Relaxed structures: F-43m AlAs(111)B on I222 Ag2BaSnSe4(010)

8 cells of AlAs(111)B on 2 of Ag2BaSnSe4(010), with [10-1] along [001]; the film is strained by +4.2% and +2.9% in the plane and −1.6% along its normal. The learned potential PET-MAD placed the film on the substrate, for up to three pairs of terminations. DFT then relaxed up to 6 Å on each side of the interface, with the rest of the substrate held and the rest of the film rigid, and the same atoms of each slab alone.

The interface (24 Ag, 56 Al, 56 As, 12 Ba, 48 Se and 12 Sn atoms), relaxed in r2SCAN+rVV10:
208
Lattice="0 8.3494 0 -14.2779 0 0 0 0 60.48" pbc="T T F"
Se -8.528 1.61 7.792
Se -1.389 1.61 7.792
Se -12.883 6.733 7.798
Se -5.744 6.733 7.798
Sn -14.273 0.002 9.158
Sn -7.134 0.002 9.158
Ag -10.54 1.453 9.333
Ag -3.401 1.453 9.333
Ag -10.865 6.893 9.331
Ag -3.726 6.893 9.331
Ba -7.138 4.172 9.444
Ba 0.001 4.172 9.444
Se -12.731 1.433 10.655
Se -5.592 1.433 10.655
Se -8.678 6.924 10.66
Se -1.539 6.924 10.66
Se -9.234 2.707 11.615
Se -2.095 2.707 11.615
Se -12.181 5.639 11.614
Se -5.042 5.639 11.614
Ba -10.708 0 13.07
Ba -3.57 0 13.07
Ag -7.139 2.683 13.07
Ag 0 2.683 13.07
Sn -10.708 4.175 13.07
Sn -3.57 4.175 13.07
Ag -7.139 5.667 13.07
Ag 0 5.667 13.07
Se -12.173 2.722 14.549
Se -5.034 2.722 14.549
Se -9.244 5.627 14.549
Se -2.105 5.627 14.549
Se -8.604 1.453 15.331
Se -1.465 1.453 15.331
Se -12.813 6.897 15.331
Se -5.674 6.897 15.331
Sn -7.139 0 16.809
Sn 0 0 16.809
Ag -10.708 1.492 16.809
Ag -3.57 1.492 16.809
Ba -7.139 4.175 16.809
Ba 0 4.175 16.809
Ag -10.708 6.858 16.809
Ag -3.57 6.858 16.809
Se -12.813 1.453 18.288
Se -5.674 1.453 18.288
Se -8.604 6.897 18.288
Se -1.465 6.897 18.288
Se -9.244 2.722 19.07
Se -2.105 2.722 19.07
Se -12.173 5.627 19.07
Se -5.034 5.627 19.07
Ba -10.708 0 20.548
Ba -3.57 0 20.548
Ag -7.139 2.683 20.548
Ag 0 2.683 20.548
Sn -10.708 4.175 20.548
Sn -3.57 4.175 20.548
Ag -7.139 5.667 20.548
Ag 0 5.667 20.548
Se -12.173 2.722 22.027
Se -5.034 2.722 22.027
Se -9.244 5.627 22.027
Se -2.105 5.627 22.027
Se -8.604 1.453 22.809
Se -1.465 1.453 22.809
Se -12.813 6.897 22.809
Se -5.674 6.897 22.809
Ag -10.68 6.845 24.25
Sn -14.267 0.009 24.299
Sn -7.133 0.007 24.293
Ag -10.695 1.522 24.307
Ag -3.568 1.472 24.257
Ba -14.276 4.175 24.3
Ba -7.163 4.164 24.269
Ag -3.566 6.81 24.282
Se -5.654 1.516 25.729
Se -8.572 6.839 25.729
Se -1.45 6.857 25.747
Se -12.806 1.506 25.778
Se -12.151 5.545 26.516
Se -5.136 5.545 26.534
Se -8.945 2.63 26.603
Se -1.921 2.664 26.618
Ba -3.588 0.027 27.689
Ba -10.656 8.327 27.688
Sn -10.957 3.692 27.968
Sn -3.892 3.762 28.018
Ag -14.038 5.545 28.18
Ag -7.193 3.422 28.38
Ag -0.304 2.792 28.606
Ag -6.532 6.291 28.569
Se -9.231 5.587 28.927
Se -2.216 5.705 28.961
As -9.865 1.095 30.794
As -2.696 1.091 30.813
As -13.477 3.188 30.882
As -6.24 7.394 30.882
Se -6.361 3.209 30.978
Se -13.393 7.385 30.955
As -9.815 5.333 31.243
As -2.673 5.358 31.287
Al -11.068 3.099 31.632
Al -7.567 1.029 31.714
Al -3.85 3.102 31.678
Al -0.397 1.18 31.763
Al -0.223 5.25 31.848
Al -11.006 7.509 31.828
Al -3.92 7.522 31.815
Al -7.38 5.399 31.869
As -11.016 3.238 34.143
As -7.437 1.143 34.185
As -0.298 1.131 34.221
As -3.877 3.24 34.167
As -7.418 5.311 34.297
As -0.273 5.323 34.283
As -11.017 7.417 34.27
As -3.875 7.423 34.266
Al -12.191 1.171 34.986
Al -5.058 1.161 34.985
Al -8.64 3.214 34.972
Al -1.483 3.219 34.975
Al -12.167 5.306 34.995
Al -5.031 5.324 34.997
Al -8.611 7.421 34.99
Al -1.479 7.418 34.994
As -12.185 1.147 37.448
As -5.046 1.147 37.448
As -8.615 3.235 37.448
As -1.476 3.235 37.448
As -12.185 5.322 37.448
As -5.046 5.322 37.448
As -8.615 7.409 37.448
As -1.476 7.409 37.448
Al -9.799 1.147 38.211
Al -2.66 1.147 38.211
Al -13.368 3.235 38.211
Al -6.229 3.235 38.211
Al -9.799 5.322 38.211
Al -2.66 5.322 38.211
Al -13.368 7.409 38.211
Al -6.229 7.409 38.211
As -9.805 1.147 40.669
As -2.666 1.147 40.669
As -13.374 3.235 40.669
As -6.236 3.235 40.669
As -9.805 5.322 40.669
As -2.666 5.322 40.669
As -13.374 7.409 40.669
As -6.236 7.409 40.669
Al -7.419 1.147 41.432
Al -0.28 1.147 41.432
Al -10.989 3.235 41.432
Al -3.85 3.235 41.432
Al -7.419 5.322 41.432
Al -0.28 5.322 41.432
Al -10.989 7.409 41.432
Al -3.85 7.409 41.432
As -7.425 1.147 43.889
As -0.286 1.147 43.889
As -10.995 3.235 43.889
As -3.856 3.235 43.889
As -7.425 5.322 43.889
As -0.286 5.322 43.889
As -10.995 7.409 43.889
As -3.856 7.409 43.889
Al -12.178 1.147 44.653
Al -5.039 1.147 44.653
Al -8.609 3.235 44.653
Al -1.47 3.235 44.653
Al -12.178 5.322 44.653
Al -5.039 5.322 44.653
Al -8.609 7.409 44.653
Al -1.47 7.409 44.653
As -12.185 1.147 47.11
As -5.046 1.147 47.11
As -8.615 3.235 47.11
As -1.476 3.235 47.11
As -12.185 5.322 47.11
As -5.046 5.322 47.11
As -8.615 7.409 47.11
As -1.476 7.409 47.11
Al -2.646 1.147 47.778
Al -13.369 3.226 47.776
Al -6.231 3.243 47.779
Al -9.785 5.322 47.778
Al -13.37 7.418 47.779
Al -6.23 7.401 47.776
Al -9.798 1.147 48.123
Al -2.659 5.322 48.123
As -2.623 1.144 50.218
As -13.362 3.22 50.215
As -6.223 3.243 50.219
As -9.762 5.319 50.218
As -13.362 7.418 50.219
As -6.223 7.395 50.215
Al -0.249 1.144 50.378
Al -7.388 5.319 50.378
As -9.788 1.143 50.797
As -2.649 5.317 50.797
Al -7.127 1.143 51.245
Al -3.969 2.978 51.245
Al -11.108 3.481 51.242
Al -14.266 5.317 51.245
Al -11.108 7.153 51.245
Al -3.969 7.656 51.242
As -5.023 1.139 52.724
As -12.162 5.313 52.724

The strained slab of F-43m AlAs(111)B alone (56 Al and 56 As atoms), relaxed in r2SCAN+rVV10:
112
Lattice="0 8.3494 0 -14.2779 0 0 0 0 35.84" pbc="T T F"
As -2.688 1.143 6.974
As -9.823 1.224 6.977
As -13.317 3.268 6.97
As -9.823 5.317 6.978
As -2.686 5.397 6.974
As -6.175 7.445 6.97
Al -7.705 0.658 7.996
Al -0.571 1.707 7.997
Al -10.984 3.27 7.976
Al -3.253 3.27 7.995
Al -0.569 4.832 7.996
Al -7.706 5.884 7.998
Al -10.388 7.445 7.998
Al -3.842 7.444 7.977
As -0.244 1.149 10.368
As -7.383 1.219 10.367
As -10.974 3.271 10.424
As -3.877 3.271 10.371
As -7.383 5.323 10.369
As -0.245 5.392 10.367
As -11.014 7.445 10.373
As -3.834 7.445 10.424
Al -12.144 1.202 11.142
Al -5.005 1.165 11.141
Al -8.606 3.271 11.141
Al -1.448 3.27 11.128
Al -12.145 5.339 11.141
Al -5.005 5.377 11.142
Al -8.585 7.446 11.128
Al -1.466 7.445 11.141
As -12.143 1.182 13.602
As -5.004 1.182 13.602
As -8.573 3.269 13.602
As -1.434 3.269 13.602
As -12.143 5.357 13.602
As -5.004 5.357 13.602
As -8.573 7.444 13.602
As -1.434 7.444 13.602
Al -9.757 1.182 14.366
Al -2.618 1.182 14.366
Al -13.326 3.269 14.366
Al -6.187 3.269 14.366
Al -9.757 5.357 14.366
Al -2.618 5.357 14.366
Al -13.326 7.444 14.366
Al -6.187 7.444 14.366
As -9.763 1.182 16.823
As -2.624 1.182 16.823
As -13.333 3.269 16.823
As -6.194 3.269 16.823
As -9.763 5.357 16.823
As -2.624 5.357 16.823
As -13.333 7.444 16.823
As -6.194 7.444 16.823
Al -7.377 1.182 17.587
Al -0.238 1.182 17.587
Al -10.947 3.269 17.587
Al -3.808 3.269 17.587
Al -7.377 5.357 17.587
Al -0.238 5.357 17.587
Al -10.947 7.444 17.587
Al -3.808 7.444 17.587
As -7.384 1.182 20.044
As -0.245 1.182 20.044
As -10.953 3.269 20.044
As -3.814 3.269 20.044
As -7.384 5.357 20.044
As -0.245 5.357 20.044
As -10.953 7.444 20.044
As -3.814 7.444 20.044
Al -12.137 1.182 20.808
Al -4.998 1.182 20.808
Al -8.567 3.269 20.808
Al -1.428 3.269 20.808
Al -12.137 5.357 20.808
Al -4.998 5.357 20.808
Al -8.567 7.444 20.808
Al -1.428 7.444 20.808
As -12.143 1.182 23.265
As -5.004 1.182 23.265
As -8.573 3.269 23.265
As -1.434 3.269 23.265
As -12.143 5.357 23.265
As -5.004 5.357 23.265
As -8.573 7.444 23.265
As -1.434 7.444 23.265
Al -2.604 1.181 23.933
Al -13.327 3.261 23.931
Al -6.19 3.278 23.934
Al -9.743 5.356 23.933
Al -6.188 7.436 23.931
Al -13.329 7.452 23.934
Al -9.757 1.182 24.278
Al -2.618 5.356 24.278
As -2.581 1.179 26.372
As -13.32 3.255 26.37
As -6.181 3.278 26.374
As -9.72 5.353 26.372
As -6.181 7.429 26.37
As -13.32 7.452 26.374
Al -0.207 1.178 26.533
Al -7.346 5.353 26.533
As -9.746 1.177 26.951
As -2.607 5.352 26.951
Al -7.085 1.177 27.4
Al -3.928 3.013 27.4
Al -11.067 3.516 27.396
Al -14.224 5.352 27.4
Al -11.067 7.187 27.4
Al -3.928 7.691 27.396
As -4.981 1.173 28.879
As -12.12 5.348 28.879

The interface (24 Ag, 56 Al, 56 As, 12 Ba, 48 Se and 12 Sn atoms), relaxed in r2SCAN+rVV10:
208
Lattice="0 8.3494 0 -14.2779 0 0 0 0 57.6" pbc="T T F"
Se -8.528 1.61 6.868
Se -1.389 1.61 6.868
Se -12.883 6.733 6.874
Se -5.744 6.733 6.874
Sn -14.273 0.002 8.233
Sn -7.134 0.002 8.233
Ag -10.54 1.453 8.408
Ag -3.401 1.453 8.408
Ag -10.865 6.893 8.406
Ag -3.726 6.893 8.406
Ba -7.138 4.172 8.519
Ba 0.001 4.172 8.519
Se -12.731 1.433 9.73
Se -5.592 1.433 9.73
Se -8.678 6.924 9.736
Se -1.539 6.924 9.736
Se -9.234 2.707 10.69
Se -2.095 2.707 10.69
Se -12.181 5.639 10.69
Se -5.042 5.639 10.69
Ba -10.708 0 12.146
Ba -3.57 0 12.146
Ag -7.139 2.683 12.146
Ag 0 2.683 12.146
Sn -10.708 4.175 12.146
Sn -3.57 4.175 12.146
Ag -7.139 5.667 12.146
Ag 0 5.667 12.146
Se -12.173 2.722 13.624
Se -5.034 2.722 13.624
Se -9.244 5.627 13.624
Se -2.105 5.627 13.624
Se -8.604 1.453 14.406
Se -1.465 1.453 14.406
Se -12.813 6.897 14.406
Se -5.674 6.897 14.406
Sn -7.139 0 15.885
Sn 0 0 15.885
Ag -10.708 1.492 15.885
Ag -3.57 1.492 15.885
Ba -7.139 4.175 15.885
Ba 0 4.175 15.885
Ag -10.708 6.858 15.885
Ag -3.57 6.858 15.885
Se -12.813 1.453 17.363
Se -5.674 1.453 17.363
Se -8.604 6.897 17.363
Se -1.465 6.897 17.363
Se -9.244 2.722 18.145
Se -2.105 2.722 18.145
Se -12.173 5.627 18.145
Se -5.034 5.627 18.145
Ba -10.708 0 19.624
Ba -3.57 0 19.624
Ag -7.139 2.683 19.624
Ag 0 2.683 19.624
Sn -10.708 4.175 19.624
Sn -3.57 4.175 19.624
Ag -7.139 5.667 19.624
Ag 0 5.667 19.624
Se -12.173 2.722 21.103
Se -5.034 2.722 21.103
Se -9.244 5.627 21.103
Se -2.105 5.627 21.103
Se -8.604 1.453 21.885
Se -1.465 1.453 21.885
Se -12.813 6.897 21.885
Se -5.674 6.897 21.885
Ag -3.494 6.904 23.22
Sn -7.119 0.014 23.348
Ba -7.174 4.13 23.337
Ag -10.715 6.786 23.33
Sn -14.236 0.028 23.365
Ag -10.716 1.406 23.382
Ba -14.234 4.114 23.418
Ag -3.407 1.547 23.555
Se -1.427 6.861 24.741
Se -8.609 6.92 24.795
Se -12.803 1.424 24.906
Se -5.627 1.451 24.872
Se -4.755 5.472 25.381
Se -11.808 5.387 25.627
Se -9.329 2.425 25.656
Se -2.044 2.497 26.082
Ag -6.927 5.589 26.573
Ag -13.983 5.643 26.732
Ba -3.551 8.135 26.886
Ag -7.383 1.737 27.064
Ba -10.759 8.137 27.123
Sn -3.942 3.867 27.327
Sn -10.852 3.677 27.428
Se -1.76 5.663 28.116
Se -8.84 5.424 28.16
Ag -1.581 2.585 28.754
Se -13.811 0.679 29.137
Se -6.191 2.168 29.255
Al -7.741 4.072 29.719
Al -0.681 6.918 29.732
As -9.804 7.615 30.958
As -2.612 3.27 31.083
As -9.636 3.426 31.301
As -6.282 5.375 31.301
As -13.422 5.58 31.257
As -2.545 7.506 31.331
As -13.341 1.275 31.488
As -6.236 1.267 31.559
Al -3.774 5.346 31.938
Al -10.897 5.613 31.945
Al -10.796 1.249 31.997
Al -0.341 3.466 32.031
Al -7.569 7.448 31.99
Al -3.703 1.286 32.059
Al -7.401 3.394 32.408
Al -0.244 7.537 32.397
As -10.962 1.303 34.497
As -3.818 1.28 34.536
As -0.238 3.373 34.519
As -3.821 5.445 34.461
As -10.964 5.472 34.465
As -7.388 7.56 34.494
As -7.383 3.373 34.775
As -0.247 7.557 34.764
Al -8.568 1.289 35.317
Al -1.429 1.289 35.317
Al -12.138 3.377 35.317
Al -4.999 3.377 35.317
Al -8.568 5.464 35.317
Al -1.429 5.464 35.317
Al -12.138 7.551 35.317
Al -4.999 7.551 35.317
As -8.575 1.29 37.774
As -1.436 1.29 37.774
As -12.144 3.377 37.774
As -5.005 3.377 37.774
As -8.575 5.464 37.774
As -1.436 5.464 37.774
As -12.144 7.551 37.774
As -5.005 7.551 37.774
Al -13.328 1.289 38.538
Al -6.189 1.289 38.538
Al -9.758 3.377 38.538
Al -2.619 3.377 38.538
Al -13.328 5.464 38.538
Al -6.189 5.464 38.538
Al -9.758 7.551 38.538
Al -2.619 7.551 38.538
As -13.334 1.29 40.995
As -6.195 1.29 40.995
As -9.764 3.377 40.995
As -2.625 3.377 40.995
As -13.334 5.464 40.995
As -6.195 5.464 40.995
As -9.764 7.551 40.995
As -2.625 7.551 40.995
Al -10.948 1.289 41.759
Al -3.809 1.289 41.759
Al -7.378 3.377 41.759
Al -0.239 3.377 41.759
Al -10.948 5.464 41.759
Al -3.809 5.464 41.759
Al -7.378 7.551 41.759
Al -0.239 7.551 41.759
As -10.954 1.29 44.216
As -3.815 1.29 44.216
As -7.385 3.377 44.216
As -0.246 3.377 44.216
As -10.954 5.464 44.216
As -3.815 5.464 44.216
As -7.385 7.551 44.216
As -0.246 7.551 44.216
Al -8.568 1.289 44.979
Al -1.429 1.289 44.979
Al -12.138 3.377 44.979
Al -4.999 3.377 44.979
Al -8.568 5.464 44.979
Al -1.429 5.464 44.979
Al -12.138 7.551 44.979
Al -4.999 7.551 44.979
As -8.561 1.288 47.439
As -1.416 1.288 47.426
As -12.12 3.368 47.44
As -4.98 3.383 47.439
As -8.556 5.463 47.426
As -1.422 5.462 47.439
As -4.981 7.543 47.44
As -12.119 7.558 47.439
Al -6.164 1.289 48.143
Al -13.303 5.463 48.143
Al -13.307 1.288 48.252
Al -9.733 3.375 48.253
Al -2.594 3.376 48.255
Al -6.168 5.463 48.252
Al -2.594 7.549 48.253
Al -9.733 7.551 48.255
As -13.104 1.282 50.723
As -6.151 1.286 50.65
Al -3.59 1.284 50.749
As -9.819 3.218 50.729
Al -0.284 3.218 50.748
Al -7.426 3.524 50.745
As -2.679 3.525 50.732
As -13.29 5.46 50.65
Al -10.729 5.459 50.749
As -5.965 5.457 50.723
Al -7.423 7.393 50.748
As -2.68 7.393 50.729
As -9.819 7.7 50.732
Al -0.287 7.699 50.745

The strained slab of F-43m AlAs(111)B alone (56 Al and 56 As atoms), relaxed in r2SCAN+rVV10:
112
Lattice="0 8.3494 0 -14.2779 0 0 0 0 33.6" pbc="T T F"
Al -8.529 1.296 6.624
Al -1.39 1.296 6.625
As -13.403 5.469 7.223
As -6.264 5.469 7.223
As -9.702 3.292 7.421
As -2.563 3.292 7.421
As -9.701 7.647 7.42
As -2.563 7.647 7.419
As -13.417 1.295 7.516
As -6.278 1.294 7.516
Al -11.128 5.47 8.105
Al -3.989 5.47 8.106
Al -10.949 1.295 8.306
Al -3.81 1.295 8.307
Al -7.308 3.497 8.345
Al -0.17 3.498 8.345
Al -7.309 7.441 8.345
Al -0.17 7.441 8.345
As -10.918 5.468 10.611
As -3.779 5.469 10.612
As -10.974 1.294 10.747
As -3.835 1.294 10.747
As -7.375 3.388 10.782
As -0.237 3.388 10.783
As -7.376 7.549 10.782
As -0.237 7.548 10.782
Al -8.558 1.294 11.485
Al -1.419 1.294 11.485
Al -12.127 3.381 11.485
Al -4.989 3.381 11.485
Al -8.558 5.468 11.485
Al -1.419 5.468 11.485
Al -12.127 7.556 11.485
Al -4.989 7.556 11.485
As -8.564 1.294 13.942
As -1.425 1.294 13.942
As -12.134 3.381 13.942
As -4.995 3.381 13.942
As -8.564 5.468 13.942
As -1.425 5.468 13.942
As -12.134 7.556 13.942
As -4.995 7.556 13.942
Al -13.317 1.294 14.706
Al -6.178 1.294 14.706
Al -9.748 3.381 14.706
Al -2.609 3.381 14.706
Al -13.317 5.468 14.706
Al -6.178 5.468 14.706
Al -9.748 7.556 14.706
Al -2.609 7.556 14.706
As -13.323 1.294 17.163
As -6.185 1.294 17.163
As -9.754 3.381 17.163
As -2.615 3.381 17.163
As -13.323 5.468 17.163
As -6.185 5.468 17.163
As -9.754 7.556 17.163
As -2.615 7.556 17.163
Al -10.938 1.294 17.927
Al -3.799 1.294 17.927
Al -7.368 3.381 17.927
Al -0.229 3.381 17.927
Al -10.938 5.468 17.927
Al -3.799 5.468 17.927
Al -7.368 7.556 17.927
Al -0.229 7.556 17.927
As -10.944 1.294 20.384
As -3.805 1.294 20.384
As -7.374 3.381 20.384
As -0.235 3.381 20.384
As -10.944 5.468 20.384
As -3.805 5.468 20.384
As -7.374 7.556 20.384
As -0.235 7.556 20.384
Al -8.558 1.294 21.148
Al -1.419 1.294 21.148
Al -12.127 3.381 21.148
Al -4.989 3.381 21.148
Al -8.558 5.468 21.148
Al -1.419 5.468 21.148
Al -12.127 7.556 21.148
Al -4.989 7.556 21.148
As -8.551 1.292 23.607
As -1.406 1.292 23.594
As -12.109 3.372 23.608
As -4.97 3.388 23.607
As -8.545 5.467 23.594
As -1.412 5.467 23.607
As -4.97 7.547 23.608
As -12.109 7.562 23.607
Al -6.154 1.293 24.311
Al -13.293 5.468 24.311
Al -13.296 1.292 24.42
Al -9.723 3.379 24.421
Al -2.584 3.38 24.423
Al -6.157 5.467 24.42
Al -9.723 7.555 24.423
Al -2.584 7.554 24.421
As -6.141 1.29 26.818
As -13.28 5.465 26.818
As -13.094 1.287 26.891
Al -3.579 1.288 26.917
As -9.809 3.223 26.897
Al -0.274 3.222 26.916
Al -7.415 3.529 26.913
As -2.669 3.53 26.9
Al -10.718 5.463 26.917
As -5.955 5.461 26.891
Al -7.413 7.397 26.916
As -2.67 7.397 26.897
As -9.808 7.704 26.9
Al -0.277 7.703 26.913
